Relaxed structures from a DFT study of Rh(Me-amd)(CO)2 adsorbed on Si-terminated MnP-type RhSi(011) (axes b < a < c)

They can include metastable forms and reference structures, such as a clean host or a free molecule. Learned potentials proposed many of the starting structures, and made any amorphous part.

A slab (C6H9N2O2Rh49Si48), relaxed in rev-vdW-DF2 with the first 48 atoms held:
116
Lattice="13.2151 0 0 -5.5688 11.9845 0 0 0 25" pbc="T T F"
Si 12.645 1.027 6
Si 5.431 1.414 6
Si 7.949 4.023 6
Si 0.735 4.41 6
Si 3.253 7.019 6
Si 9.255 7.406 6
Si -1.443 10.016 6
Si 4.559 10.403 6
Rh 10.353 0.718 6.726
Rh 1.421 2.201 6.726
Rh 5.657 3.714 6.726
Rh 9.94 5.197 6.726
Rh 0.961 6.71 6.726
Rh 5.244 8.194 6.726
Rh -3.735 9.707 6.726
Rh 0.548 11.19 6.726
Rh 3.475 0.243 6.992
Rh 7.711 1.756 6.992
Rh -1.221 3.239 6.992
Rh 3.015 4.752 6.992
Rh 7.298 6.235 6.992
Rh -1.681 7.748 6.992
Rh 2.602 9.231 6.992
Rh 6.838 10.744 6.992
Si 3.701 2.543 7.718
Si 9.702 2.93 7.718
Si -0.995 5.539 7.718
Si 5.006 5.926 7.718
Si 7.524 8.535 7.718
Si 0.31 8.922 7.718
Si 2.828 11.531 7.718
Si -4.386 11.918 7.718
Si 0.161 2.173 8.795
Si 6.162 2.559 8.795
Si 8.68 5.169 8.795
Si 1.466 5.556 8.795
Si 3.984 8.165 8.795
Si -3.23 8.552 8.795
Si -0.712 11.161 8.795
Si 5.289 11.548 8.795
Rh 6.848 0.35 9.521
Rh 11.084 1.863 9.521
Rh 2.152 3.346 9.521
Rh 6.388 4.859 9.521
Rh -2.544 6.343 9.521
Rh 1.692 7.856 9.521
Rh 5.975 9.339 9.521
Rh -3.004 10.852 9.521
Rh 4.225 1.394 9.723
Rh 8.445 2.923 9.735
Rh 8.05 7.385 9.735
Rh -0.95 8.92 9.723
Rh 3.349 10.384 9.74
Rh -0.461 4.406 9.774
Rh 3.746 5.909 9.76
Rh 7.576 11.922 9.752
Si 9.121 0.713 10.484
Si 1.955 1.071 10.473
Si 4.431 3.696 10.494
Si 10.462 4.075 10.515
Si -0.278 6.72 10.454
Si 5.765 7.073 10.483
Si 8.256 9.692 10.478
Si 1.057 10.077 10.481
Si 0.896 3.396 11.575
Si 2.332 6.81 11.632
Si 5.61 0.472 11.659
Si 11.671 0.794 11.656
Si 7.003 3.793 11.674
Si 9.476 6.411 11.709
Si 4.736 9.455 11.669
Si -2.387 9.764 11.661
Rh -1.663 7.542 12.23
Rh 3.307 0.156 12.265
Rh 7.698 1.585 12.268
Rh -1.371 3.155 12.339
Rh 2.956 4.552 12.28
Rh 7.141 6.151 12.276
Rh 2.433 9.155 12.284
Rh 6.834 10.555 12.259
Rh 0.677 1.136 12.458
Rh 4.989 2.636 12.51
Rh 9.236 4.154 12.492
Rh 0.342 5.576 12.539
Rh 4.54 7.151 12.496
Rh 8.846 8.607 12.493
Rh -0.163 10.173 12.495
Rh 4.131 11.63 12.505
Si 0.506 7.975 12.99
Si 6.54 8.33 13.034
Si 1.829 11.341 13.048
Si 9.919 1.953 13.058
Si 2.716 2.284 13.133
Si 5.227 4.936 13.057
Si -4.149 10.919 13.052
Si -1.952 5.333 13.286
Rh 0.977 3.516 14.268
C 1.04 5.511 14.482
N -1.991 5.294 15.095
H -2.403 7.339 15.145
H -0.465 1.189 15.254
O 1.31 6.283 15.337
N -0.921 3.23 15.355
C 2.019 3.094 15.768
C -1.8 4.12 15.769
C -2.59 6.454 15.771
C 12.249 1.885 15.938
H 9.533 6.357 15.896
H 11.219 1.525 16.084
H 9.683 3.169 16.578
O 2.683 2.933 16.701
H -2.115 6.622 16.748
H -0.436 1.857 16.906
C 10.513 3.807 16.934
H 10.067 4.712 17.356
H 11.037 3.265 17.73

A slab (C6H9N2O2Rh49Si48), relaxed in rev-vdW-DF2 with the first 48 atoms held:
116
Lattice="13.2151 0 0 -5.5688 11.9845 0 0 0 25" pbc="T T F"
Si 12.645 1.027 6
Si 5.431 1.414 6
Si 7.949 4.023 6
Si 0.735 4.41 6
Si 3.253 7.019 6
Si 9.255 7.406 6
Si -1.443 10.016 6
Si 4.559 10.403 6
Rh 10.353 0.718 6.726
Rh 1.421 2.201 6.726
Rh 5.657 3.714 6.726
Rh 9.94 5.197 6.726
Rh 0.961 6.71 6.726
Rh 5.244 8.194 6.726
Rh -3.735 9.707 6.726
Rh 0.548 11.19 6.726
Rh 3.475 0.243 6.992
Rh 7.711 1.756 6.992
Rh -1.221 3.239 6.992
Rh 3.015 4.752 6.992
Rh 7.298 6.235 6.992
Rh -1.681 7.748 6.992
Rh 2.602 9.231 6.992
Rh 6.838 10.744 6.992
Si 3.701 2.543 7.718
Si 9.702 2.93 7.718
Si -0.995 5.539 7.718
Si 5.006 5.926 7.718
Si 7.524 8.535 7.718
Si 0.31 8.922 7.718
Si 2.828 11.531 7.718
Si -4.386 11.918 7.718
Si 0.161 2.173 8.795
Si 6.162 2.559 8.795
Si 8.68 5.169 8.795
Si 1.466 5.556 8.795
Si 3.984 8.165 8.795
Si -3.23 8.552 8.795
Si -0.712 11.161 8.795
Si 5.289 11.548 8.795
Rh 6.848 0.35 9.521
Rh 11.084 1.863 9.521
Rh 2.152 3.346 9.521
Rh 6.388 4.859 9.521
Rh -2.544 6.343 9.521
Rh 1.692 7.856 9.521
Rh 5.975 9.339 9.521
Rh -3.004 10.852 9.521
Rh 4.221 1.394 9.734
Rh 8.446 2.933 9.733
Rh 3.744 5.916 9.729
Rh 8.047 7.385 9.733
Rh -0.95 8.913 9.71
Rh 3.349 10.384 9.735
Rh 7.565 11.912 9.734
Rh -0.46 4.404 9.768
Si 9.117 0.715 10.471
Si 1.923 1.084 10.473
Si 4.431 3.705 10.471
Si 10.453 4.078 10.496
Si -0.251 6.696 10.494
Si 5.756 7.07 10.477
Si 8.248 9.696 10.471
Si 1.05 10.069 10.478
Si -2.399 9.78 11.645
Si 5.601 0.457 11.657
Si 11.656 0.801 11.666
Si 0.891 3.461 11.66
Si 7.012 3.779 11.662
Si 9.457 6.414 11.693
Si 2.286 6.773 11.661
Si 4.726 9.425 11.655
Rh 7.69 1.555 12.238
Rh 3.009 4.564 12.239
Rh -1.692 7.581 12.183
Rh 6.82 10.563 12.246
Rh 3.296 0.164 12.257
Rh -1.409 3.138 12.26
Rh 7.141 6.153 12.265
Rh 2.415 9.139 12.265
Rh 0.694 1.161 12.485
Rh 5.005 2.633 12.492
Rh 9.233 4.13 12.507
Rh 4.528 7.143 12.491
Rh 8.826 8.615 12.483
Rh -0.178 10.168 12.494
Rh 4.116 11.593 12.464
Rh 0.28 5.59 12.58
Si 2.701 2.331 13.019
Si 5.245 4.936 13.028
Si 0.484 7.959 13.008
Si 6.526 8.331 13.034
Si -4.169 10.926 13.029
Si 1.82 11.328 13.054
Si 9.874 1.858 13.179
Si -1.997 5.365 13.22
H 2.479 5.642 14.7
Rh 10.669 3.236 14.792
N 0.399 5.472 14.829
N -1.913 5.551 15.039
H 9.33 6.256 15.077
C 1.72 5.39 15.45
C 12.024 2.16 15.562
C -0.645 5.552 15.607
C 10.232 6.326 15.7
H 1.925 4.361 15.795
H -2.697 7.387 15.784
C 9.195 3.137 15.987
O -0.434 1.44 16.056
H 1.829 6.08 16.303
O 8.299 2.971 16.695
H 9.989 5.924 16.693
C -0.545 5.612 17.108
H -0.277 6.628 17.443
H 0.232 4.926 17.468
H -1.492 5.334 17.581

A slab (C6H9N2O2Rh49Si48), relaxed in rev-vdW-DF2 with the first 48 atoms held:
116
Lattice="13.2151 0 0 -5.5688 11.9845 0 0 0 25" pbc="T T F"
Si 12.645 1.027 6
Si 5.431 1.414 6
Si 7.949 4.023 6
Si 0.735 4.41 6
Si 3.253 7.019 6
Si 9.255 7.406 6
Si -1.443 10.016 6
Si 4.559 10.403 6
Rh 10.353 0.718 6.726
Rh 1.421 2.201 6.726
Rh 5.657 3.714 6.726
Rh 9.94 5.197 6.726
Rh 0.961 6.71 6.726
Rh 5.244 8.194 6.726
Rh -3.735 9.707 6.726
Rh 0.548 11.19 6.726
Rh 3.475 0.243 6.992
Rh 7.711 1.756 6.992
Rh -1.221 3.239 6.992
Rh 3.015 4.752 6.992
Rh 7.298 6.235 6.992
Rh -1.681 7.748 6.992
Rh 2.602 9.231 6.992
Rh 6.838 10.744 6.992
Si 3.701 2.543 7.718
Si 9.702 2.93 7.718
Si -0.995 5.539 7.718
Si 5.006 5.926 7.718
Si 7.524 8.535 7.718
Si 0.31 8.922 7.718
Si 2.828 11.531 7.718
Si -4.386 11.918 7.718
Si 0.161 2.173 8.795
Si 6.162 2.559 8.795
Si 8.68 5.169 8.795
Si 1.466 5.556 8.795
Si 3.984 8.165 8.795
Si -3.23 8.552 8.795
Si -0.712 11.161 8.795
Si 5.289 11.548 8.795
Rh 6.848 0.35 9.521
Rh 11.084 1.863 9.521
Rh 2.152 3.346 9.521
Rh 6.388 4.859 9.521
Rh -2.544 6.343 9.521
Rh 1.692 7.856 9.521
Rh 5.975 9.339 9.521
Rh -3.004 10.852 9.521
Rh 4.227 1.399 9.725
Rh 8.424 2.904 9.712
Rh -0.45 4.407 9.704
Rh 3.742 5.913 9.748
Rh 8.053 7.387 9.729
Rh -0.95 8.904 9.745
Rh 3.351 10.392 9.748
Rh 7.575 11.919 9.745
Si 10.467 4.084 10.395
Si 9.124 0.709 10.52
Si 1.953 1.077 10.478
Si 4.415 3.701 10.504
Si -0.275 6.692 10.523
Si 5.757 7.079 10.471
Si 8.26 9.691 10.473
Si 1.056 10.072 10.489
Si 0.918 3.448 11.557
Si 6.951 3.76 11.649
Si 5.625 0.464 11.667
Si 11.639 0.786 11.68
Si 9.482 6.411 11.728
Si 2.289 6.787 11.665
Si 4.725 9.485 11.684
Si -2.373 9.738 11.678
Rh -1.378 3.126 12.111
Rh 7.13 6.138 12.235
Rh 6.836 10.55 12.246
Rh 3.307 0.156 12.257
Rh 7.724 1.573 12.278
Rh 9.184 4.116 12.308
Rh 2.99 4.577 12.285
Rh -1.685 7.511 12.299
Rh 2.433 9.162 12.287
Rh 0.654 1.12 12.432
Rh 4.999 2.616 12.514
Rh 4.532 7.165 12.478
Rh 8.843 8.605 12.493
Rh -0.159 10.164 12.509
Rh 4.162 11.68 12.566
Rh 0.297 5.593 12.689
Si 0.513 7.954 13.041
Si 6.535 8.323 13.012
Si -4.149 10.922 13.044
Si 5.215 4.942 13.052
Si 1.842 11.351 13.076
Si 2.772 2.262 13.225
Si 9.981 2.1 13.266
Si -2.035 5.111 13.28
Rh 0.917 3.346 14.065
C 1.075 5.215 14.687
N 10.251 2.444 15.061
N 10.789 4.793 15.063
H 10.208 0.357 15.206
H -1.927 6.82 15.236
C 0.578 2.38 15.63
O 1.324 5.939 15.581
C 10.488 3.627 15.679
C 10.155 1.222 15.887
C -2.235 5.998 15.898
H 9.195 1.161 16.425
H 10.042 6.3 16.386
H 10.994 1.144 16.59
O 0.327 1.762 16.582
H -1.448 5.854 16.652
C 10.43 3.654 17.184
H 9.928 4.562 17.536
H 9.897 2.794 17.593
H 11.449 3.657 17.605

A slab (C6H9N2O2Rh49Si48), relaxed in rev-vdW-DF2 with the first 48 atoms held:
116
Lattice="13.2151 0 0 -5.5688 11.9845 0 0 0 25" pbc="T T F"
Si 12.645 1.027 6
Si 5.431 1.414 6
Si 7.949 4.023 6
Si 0.735 4.41 6
Si 3.253 7.019 6
Si 9.255 7.406 6
Si -1.443 10.016 6
Si 4.559 10.403 6
Rh 10.353 0.718 6.726
Rh 1.421 2.201 6.726
Rh 5.657 3.714 6.726
Rh 9.94 5.197 6.726
Rh 0.961 6.71 6.726
Rh 5.244 8.194 6.726
Rh -3.735 9.707 6.726
Rh 0.548 11.19 6.726
Rh 3.475 0.243 6.992
Rh 7.711 1.756 6.992
Rh -1.221 3.239 6.992
Rh 3.015 4.752 6.992
Rh 7.298 6.235 6.992
Rh -1.681 7.748 6.992
Rh 2.602 9.231 6.992
Rh 6.838 10.744 6.992
Si 3.701 2.543 7.718
Si 9.702 2.93 7.718
Si -0.995 5.539 7.718
Si 5.006 5.926 7.718
Si 7.524 8.535 7.718
Si 0.31 8.922 7.718
Si 2.828 11.531 7.718
Si -4.386 11.918 7.718
Si 0.161 2.173 8.795
Si 6.162 2.559 8.795
Si 8.68 5.169 8.795
Si 1.466 5.556 8.795
Si 3.984 8.165 8.795
Si -3.23 8.552 8.795
Si -0.712 11.161 8.795
Si 5.289 11.548 8.795
Rh 6.848 0.35 9.521
Rh 11.084 1.863 9.521
Rh 2.152 3.346 9.521
Rh 6.388 4.859 9.521
Rh -2.544 6.343 9.521
Rh 1.692 7.856 9.521
Rh 5.975 9.339 9.521
Rh -3.004 10.852 9.521
Rh 4.227 1.392 9.734
Rh 8.441 2.927 9.724
Rh -0.473 4.393 9.739
Rh 3.752 5.924 9.745
Rh 8.048 7.387 9.722
Rh -0.952 8.911 9.733
Rh 3.365 10.395 9.758
Rh 7.569 11.901 9.75
Si 9.112 0.728 10.451
Si 1.941 1.078 10.482
Si 4.437 3.697 10.479
Si 10.449 4.082 10.48
Si -0.274 6.703 10.486
Si 5.779 7.064 10.483
Si 8.246 9.689 10.503
Si 1.056 10.084 10.484
Si 11.729 0.819 11.632
Si 2.28 6.758 11.649
Si 4.752 9.371 11.591
Si 5.653 0.41 11.723
Si 0.914 3.456 11.667
Si 7.004 3.765 11.663
Si 9.431 6.458 11.652
Si -2.397 9.777 11.677
Rh 7.72 1.547 12.233
Rh 2.438 9.127 12.235
Rh 3.313 0.147 12.272
Rh -1.387 3.166 12.279
Rh 3.015 4.551 12.255
Rh 7.128 6.136 12.256
Rh -1.692 7.57 12.27
Rh 6.778 10.545 12.273
Rh 0.718 1.155 12.498
Rh 5.024 2.609 12.494
Rh 9.229 4.176 12.495
Rh 0.311 5.633 12.509
Rh 4.497 7.112 12.451
Rh 8.809 8.614 12.505
Rh -0.157 10.132 12.479
Rh 4.176 11.628 12.52
Si 9.904 1.982 12.999
Si 2.719 2.327 13.032
Si -1.996 5.345 13.05
Si 5.247 4.92 13.069
Si 0.537 7.939 13.059
Si -4.183 10.917 13.062
Si 6.581 8.225 13.297
Si 1.9 11.276 13.274
Rh 4.628 9.53 14.103
C 4.901 11.407 14.566
H 6.99 1.278 15.105
N 1.865 11.222 15.087
C 6.088 8.707 15.168
O 10.798 0.169 15.413
H 3.475 7.168 15.379
N 3.012 9.206 15.438
C 6.813 0.399 15.744
C 2.088 10.072 15.801
H 5.722 0.289 15.863
C 3.052 7.892 16.088
O 6.415 8.621 16.299
H 2.056 7.53 16.382
H 7.281 0.59 16.72
H 0.417 9.058 16.665
H 3.704 7.923 16.977
C 1.194 9.777 16.979
H 0.681 10.674 17.334
H 1.749 9.333 17.814
